Relaxed crystal structures

ScGaO3 (C2/m), relaxed in PBE0:
{"group": "C2/m", "cell": {"a": 12.809, "b": 3.167, "c": 5.945, "beta": 102.32}, "sites": [["Ga", "4i", 0.0899, 0, 0.791], ["Sc", "4i", 0.345, 0, 0.6882], ["O", "4i", 0.1564, 0, 0.0961], ["O", "4i", 0.4881, 0, 0.2549], ["O", "4i", 0.8274, 0, 0.431]]}

ScGaO3 (P63cm), relaxed in PBE0:
{"group": "P6_3cm", "cell": {"a": 5.717, "c": 11.504}, "sites": [["Sc", "2a", 0, 0, 0], ["Sc", "4b", "1/3", "2/3", 0.0366], ["Ga", "6c", 0.3339, 0, 0.2721], ["O", "2a", 0, 0, 0.2973], ["O", "4b", "1/3", "2/3", 0.2521], ["O", "6c", 0.3077, 0, 0.1048], ["O", "6c", 0.3595, 0, 0.4374]]}

In2Ga4O9 (P-1), relaxed in r2SCAN:
{"group": "P-1", "cell": {"a": 6.575, "b": 9.5, "c": 5.935, "alpha": 90.03, "beta": 102.13, "gamma": 76.06}, "sites": [["In", "2i", 0.6822, 0.8884, 0.689], ["In", "2i", 0.6935, 0.5498, 0.6834], ["Ga", "2i", 0.693, 0.2175, 0.6915], ["Ga", "2i", 0.171, 0.9691, 0.7908], ["Ga", "2i", 0.1816, 0.3007, 0.7902], ["Ga", "2i", 0.1867, 0.6404, 0.7969], ["O", "2i", 0.316, 0.935, 0.0951], ["O", "2i", 0.3239, 0.2804, 0.0899], ["O", "2i", 0.32, 0.6246, 0.1029], ["O", "2i", 0.9844, 0.8364, 0.2532], ["O", "2i", 0.9795, 0.172, 0.2555], ["O", "2i", 0.9628, 0.504, 0.2524], ["O", "2i", 0.6409, 0.7292, 0.4204], ["O", "2i", 0.6683, 0.0641, 0.4397], ["O", "2i", 0.6618, 0.3787, 0.4394]]}

InGa2AlO6 (P-1), relaxed in r2SCAN:
{"group": "P-1", "cell": {"a": 6.461, "b": 6.224, "c": 5.829, "alpha": 90.14, "beta": 103, "gamma": 75.78}, "sites": [["In", "2i", 0.6805, 0.8276, 0.6942], ["Al", "2i", 0.6871, 0.3313, 0.686], ["Ga", "2i", 0.1723, 0.9525, 0.7903], ["Ga", "2i", 0.1848, 0.4551, 0.7905], ["O", "2i", 0.3271, 0.8915, 0.0999], ["O", "2i", 0.3171, 0.4473, 0.1026], ["O", "2i", 0.988, 0.7516, 0.248], ["O", "2i", 0.9823, 0.2582, 0.2657], ["O", "2i", 0.6421, 0.5728, 0.4299], ["O", "2i", 0.6705, 0.1036, 0.447]]}

Ga4Al2O9 (P-1), relaxed in r2SCAN:
{"group": "P-1", "cell": {"a": 6.227, "b": 8.952, "c": 5.751, "alpha": 90.01, "beta": 103.7, "gamma": 76.13}, "sites": [["Al", "2i", 0.681, 0.8856, 0.6811], ["Al", "2i", 0.6796, 0.5539, 0.6816], ["Ga", "2i", 0.6814, 0.2202, 0.6873], ["Ga", "2i", 0.1839, 0.9691, 0.795], ["Ga", "2i", 0.1836, 0.3043, 0.7996], ["Ga", "2i", 0.1789, 0.6355, 0.7927], ["O", "2i", 0.3294, 0.9507, 0.1132], ["O", "2i", 0.3295, 0.2785, 0.1188], ["O", "2i", 0.3284, 0.6061, 0.1109], ["O", "2i", 0.9942, 0.8337, 0.2587], ["O", "2i", 1.0001, 0.1664, 0.2575], ["O", "2i", 1.0035, 0.5003, 0.2592], ["O", "2i", 0.6565, 0.7232, 0.442], ["O", "2i", 0.6477, 0.0545, 0.4362], ["O", "2i", 0.6485, 0.3969, 0.4356]]}
